Relaxed crystal structures

NbBC (Cmcm), relaxed in r2SCAN:
{"group": "Cmcm", "cell": {"a": 3.172, "b": 11.406, "c": 3.139}, "sites": [["Nb", "4c", 0, 0.1323, 0.25], ["B", "4c", 0, 0.4648, 0.25], ["C", "4c", 0, 0.3298, 0.25]]}

UBC (P212121), relaxed in r2SCAN:
{"group": "P2_12_12_1", "cell": {"a": 8.114, "b": 8.078, "c": 11.713}, "sites": [["U", "4a", 0.0328, 0.0119, 0.4084], ["U", "4a", 0.0499, 0.8036, 0.8892], ["U", "4a", 0.1479, 0.6959, 0.617], ["U", "4a", 0.1555, 0.9047, 0.1515], ["U", "4a", 0.2323, 0.4089, 0.8432], ["B", "4a", 0.0408, 0.1924, 0.0688], ["B", "4a", 0.0493, 0.0515, 0.7373], ["B", "4a", 0.1529, 0.2864, 0.2925], ["B", "4a", 0.1579, 0.1157, 0.9654], ["B", "4a", 0.2456, 0.3691, 0.5168], ["C", "4a", 0.0608, 0.004, 0.613], ["C", "4a", 0.0442, 0.2129, 0.1977], ["C", "4a", 0.1294, 0.305, 0.4221], ["C", "4a", 0.163, 0.0939, 0.8375], ["C", "4a", 0.2367, 0.3877, 0.6448]]}
